Relaxed surfaces of NbSe2 (P63/mmc)

Miller indices refer to the conventional cell with roughly a = 3.5 Å, c = 13.5 Å. A slab's termination, or an adsorbate's site, needn't be the most stable one. Unless it was free, the lattice is the bulk crystal's, which may come from another functional.

A (0001) slab (2 Nb and 4 Se atoms, net moment 0.7 μB), relaxed in RPBE:
6
Lattice="3.4721 0 0 -1.7361 3.007 0 0 0 24.6397" pbc="T T F"
Se 0 2.005 6.391
Nb 1.736 1.002 8.083
Se 0 2.005 9.775
Se 1.736 1.002 14.864
Nb 0 2.005 16.557
Se 1.736 1.002 18.249

A (0001) slab with N added as an adsorbate (1 N, 6 Nb and 12 Se atoms, net moment 1.6 μB), relaxed in RPBE with the first 9 atoms held:
19
Lattice="0 6.0139 0 -5.2082 3.007 0 0 0 24.6397" pbc="T T F"
Se -3.472 2.005 5.088
Se 0 2.005 5.088
Se -1.736 5.012 5.088
Nb -1.736 1.002 6.781
Nb -3.472 4.009 6.781
Nb 0 4.009 6.781
Se -3.472 2.005 8.473
Se 0 2.005 8.473
Se -1.736 5.012 8.473
Se -1.72 0.993 13.604
Se -3.472 4.028 13.604
Se -0.016 4 13.604
Nb -3.472 2.005 15.26
Nb 0 2.005 15.308
Nb -1.736 5.012 15.308
Se -1.659 0.958 17.089
Se -0.077 3.965 17.089
Se -3.472 4.099 17.089
N -3.472 2.005 17.365

A (0001) slab with N added as an adsorbate (1 N, 6 Nb and 12 Se atoms, net moment 1.6 μB), relaxed in RPBE with the first 9 atoms held:
19
Lattice="0 6.0139 0 -5.2082 3.007 0 0 0 24.6397" pbc="T T F"
Se -3.472 2.005 5.088
Se 0 2.005 5.088
Se -1.736 5.012 5.088
Nb -1.736 1.002 6.781
Nb -3.472 4.009 6.781
Nb 0 4.009 6.781
Se -3.472 2.005 8.473
Se 0 2.005 8.473
Se -1.736 5.012 8.473
Se -1.817 1.049 13.592
Se 0 3.916 13.592
Se -3.392 4.056 13.592
N 0 0 15.357
Nb -3.425 1.978 15.363
Nb 0 2.059 15.363
Nb -1.783 4.984 15.363
Se -1.815 1.048 17.135
Se 0 3.918 17.135
Se -3.393 4.055 17.135

A (0001) slab with H added as an adsorbate (1 H, 6 Nb and 12 Se atoms, net moment 1.6 μB), relaxed in RPBE with the first 9 atoms held:
19
Lattice="0 6.0139 0 -5.2082 3.007 0 0 0 24.6397" pbc="T T F"
Se -3.472 2.005 5.088
Se 0 2.005 5.088
Se -1.736 5.012 5.088
Nb -1.736 1.002 6.781
Nb -3.472 4.009 6.781
Nb 0 4.009 6.781
Se -3.472 2.005 8.473
Se 0 2.005 8.473
Se -1.736 5.012 8.473
Se -3.487 3.948 13.663
Se 0 3.935 13.676
Se -1.721 6.955 13.663
Nb -1.754 4.936 15.341
Nb -3.455 7.943 15.341
Nb 0 1.946 15.379
Se -3.435 3.917 17.055
Se 0 4.102 17.137
Se -1.774 6.924 17.055
H 0 2.437 17.248

A (0001) slab with H added as an adsorbate (1 H, 6 Nb and 12 Se atoms, net moment 1.7 μB), relaxed in RPBE with the first 9 atoms held:
19
Lattice="0 6.0139 0 -5.2082 3.007 0 0 0 24.6397" pbc="T T F"
Se -3.472 2.005 5.088
Se 0 2.005 5.088
Se -1.736 5.012 5.088
Nb -1.736 1.002 6.781
Nb -3.472 4.009 6.781
Nb 0 4.009 6.781
Se -3.472 2.005 8.473
Se 0 2.005 8.473
Se -1.736 5.012 8.473
Se -1.68 1.027 13.632
Se -3.406 4.048 13.636
Se -5.159 7.053 13.632
Nb -3.422 2.038 15.311
Nb -5.155 5.038 15.311
Nb -1.665 5.052 15.352
Se -3.454 4.02 17.019
Se -1.676 1.124 17.052
Se -5.073 7.007 17.052
H -1.418 5.195 17.18

A (0001) slab with H added as an adsorbate (1 H, 6 Nb and 12 Se atoms, net moment 1.6 μB), relaxed in RPBE with the first 9 atoms held:
19
Lattice="0 6.0139 0 -5.2082 3.007 0 0 0 24.6397" pbc="T T F"
Se -3.472 2.005 5.088
Se 0 2.005 5.088
Se -1.736 5.012 5.088
Nb -1.736 1.002 6.781
Nb -3.472 4.009 6.781
Nb 0 4.009 6.781
Se -3.472 2.005 8.473
Se 0 2.005 8.473
Se -1.736 5.012 8.473
Se -3.386 3.959 13.625
Se -5.122 6.967 13.625
Se -1.65 0.953 13.77
Nb -3.469 2.003 15.338
Nb -1.65 4.867 15.338
Nb -5.04 5.009 15.338
Se -1.65 0.952 16.894
Se -3.386 3.96 17.066
Se -5.122 6.966 17.066
H -1.646 0.951 18.386

A (0001) slab with H added as an adsorbate (1 H, 6 Nb and 12 Se atoms, net moment 1.6 μB), relaxed in RPBE with the first 9 atoms held:
19
Lattice="0 6.0139 0 -5.2082 3.007 0 0 0 24.6397" pbc="T T F"
Se -3.472 2.005 5.088
Se 0 2.005 5.088
Se -1.736 5.012 5.088
Nb -1.736 1.002 6.781
Nb -3.472 4.009 6.781
Nb 0 4.009 6.781
Se -3.472 2.005 8.473
Se 0 2.005 8.473
Se -1.736 5.012 8.473
Se -1.783 1.029 13.627
Se -3.425 4.036 13.627
Se 0 3.955 13.627
H 0 0 15.336
Nb 0 1.94 15.336
Nb -3.528 2.037 15.336
Nb -1.68 5.044 15.336
Se -1.783 1.029 17.045
Se -3.425 4.036 17.045
Se 0 3.955 17.045

A (0001) slab with S added as an adsorbate (6 Nb, 1 S and 12 Se atoms, net moment 2.3 μB), relaxed in RPBE with the first 9 atoms held:
19
Lattice="0 6.0139 0 -5.2082 3.007 0 0 0 24.6397" pbc="T T F"
Se -3.472 2.005 5.088
Se 0 2.005 5.088
Se -1.736 5.012 5.088
Nb -1.736 1.002 6.781
Nb -3.472 4.009 6.781
Nb 0 4.009 6.781
Se -3.472 2.005 8.473
Se 0 2.005 8.473
Se -1.736 5.012 8.473
Se -0.062 3.882 13.591
Se -1.801 6.894 13.591
Se -3.537 3.884 13.737
Nb -0.138 1.921 15.317
Nb -1.724 4.93 15.309
Nb -3.538 7.809 15.317
Se -3.532 3.887 16.934
Se -0.067 3.885 17.034
Se -1.801 6.889 17.034
S -3.511 3.899 19.051

A (0001) slab with S added as an adsorbate (6 Nb, 1 S and 12 Se atoms), relaxed in RPBE with the first 9 atoms held:
19
Lattice="0 6.0139 0 -5.2082 3.007 0 0 0 24.6397" pbc="T T F"
Se -3.472 2.005 5.088
Se 0 2.005 5.088
Se -1.736 5.012 5.088
Nb -1.736 1.002 6.781
Nb -3.472 4.009 6.781
Nb 0 4.009 6.781
Se -3.472 2.005 8.473
Se 0 2.005 8.473
Se -1.736 5.012 8.473
Se -1.587 3.017 13.524
Se -3.323 6.023 13.525
Se -5.059 3.016 13.672
Nb -1.661 1.055 15.248
Nb -3.249 4.061 15.248
Nb -5.06 6.94 15.248
Se -5.059 3.017 16.868
Se -1.587 3.017 16.968
Se -3.323 6.024 16.968
S -5.06 3.017 18.984

A (0001) slab with O added as an adsorbate (6 Nb, 1 O and 12 Se atoms, net moment 1.6 μB), relaxed in RPBE with the first 9 atoms held:
19
Lattice="0 6.0139 0 -5.2082 3.007 0 0 0 24.6397" pbc="T T F"
Se -3.472 2.005 5.088
Se 0 2.005 5.088
Se -1.736 5.012 5.088
Nb -1.736 1.002 6.781
Nb -3.472 4.009 6.781
Nb 0 4.009 6.781
Se -3.472 2.005 8.473
Se 0 2.005 8.473
Se -1.736 5.012 8.473
Se -1.736 1.061 13.604
Se -3.472 4.068 13.604
Se 0 4.068 13.773
Nb 0 1.965 15.335
Nb -3.388 2.112 15.336
Nb -1.821 5.119 15.336
Se 0 4.067 16.912
Se -1.736 1.061 17.064
Se -3.472 4.068 17.064
O 0 4.063 18.584

A (0001) slab with O added as an adsorbate (6 Nb, 1 O and 12 Se atoms, net moment 1.6 μB), relaxed in RPBE with the first 9 atoms held:
19
Lattice="0 6.0139 0 -5.2082 3.007 0 0 0 24.6397" pbc="T T F"
Se -3.472 2.005 5.088
Se 0 2.005 5.088
Se -1.736 5.012 5.088
Nb -1.736 1.002 6.781
Nb -3.472 4.009 6.781
Nb 0 4.009 6.781
Se -3.472 2.005 8.473
Se 0 2.005 8.473
Se -1.736 5.012 8.473
Se -1.78 1.052 13.638
Se -3.459 3.959 13.638
Se -5.161 7.052 13.625
Nb -5.174 4.996 15.26
Nb -1.74 5.061 15.26
Nb -3.536 7.99 15.472
Se -1.54 0.918 16.989
Se -3.455 4.235 16.99
Se -0.335 3.825 17.157
O -3.995 7.727 17.488

A (0001) slab with O added as an adsorbate (6 Nb, 1 O and 12 Se atoms, net moment 1.6 μB), relaxed in RPBE with the first 9 atoms held:
19
Lattice="0 6.0139 0 -5.2082 3.007 0 0 0 24.6397" pbc="T T F"
Se -3.472 2.005 5.088
Se 0 2.005 5.088
Se -1.736 5.012 5.088
Nb -1.736 1.002 6.781
Nb -3.472 4.009 6.781
Nb 0 4.009 6.781
Se -3.472 2.005 8.473
Se 0 2.005 8.473
Se -1.736 5.012 8.473
Se -1.934 1.117 13.635
Se 0 3.78 13.635
Se -3.274 4.124 13.635
O 0 0 15.253
Nb -3.46 1.998 15.412
Nb 0 2.019 15.412
Nb -1.748 5.004 15.412
Se -1.86 1.074 17.193
Se 0 3.866 17.193
Se -3.348 4.081 17.193

A (0001) slab with CO added as an adsorbate (1 C, 6 Nb, 1 O and 12 Se atoms, net moment 3.3 μB), relaxed in RPBE with the first 9 atoms held:
20
Lattice="0 6.0139 0 -5.2082 3.007 0 0 0 24.6397" pbc="T T F"
Se -3.472 2.005 5.088
Se 0 2.005 5.088
Se -1.736 5.012 5.088
Nb -1.736 1.002 6.781
Nb -3.472 4.009 6.781
Nb 0 4.009 6.781
Se -3.472 2.005 8.473
Se 0 2.005 8.473
Se -1.736 5.012 8.473
Se -1.721 1.079 13.617
Se -3.457 4.086 13.617
Se -5.193 7.093 13.617
Nb -3.457 2.081 15.311
Nb -5.193 5.088 15.311
Nb -1.72 5.088 15.311
Se -1.721 1.079 17.005
Se -3.457 4.086 17.005
Se -5.193 7.093 17.005
O -1.468 3.24 21.13
C -2.373 2.712 21.578

A (0001) slab (6 Nb and 12 Se atoms, net moment 3.3 μB), relaxed in RPBE with the first 9 atoms held:
18
Lattice="0 6.0139 0 -5.2082 3.007 0 0 0 24.6397" pbc="T T F"
Se -3.472 2.005 5.088
Se 0 2.005 5.088
Se -1.736 5.012 5.088
Nb -1.736 1.002 6.781
Nb -3.472 4.009 6.781
Nb 0 4.009 6.781
Se -3.472 2.005 8.473
Se 0 2.005 8.473
Se -1.736 5.012 8.473
Se -1.721 1.079 13.617
Se -3.457 4.086 13.617
Se -5.193 7.093 13.617
Nb -3.457 2.081 15.311
Nb -5.193 5.088 15.311
Nb -1.72 5.088 15.311
Se -1.721 1.079 17.005
Se -3.457 4.086 17.005
Se -5.193 7.093 17.005
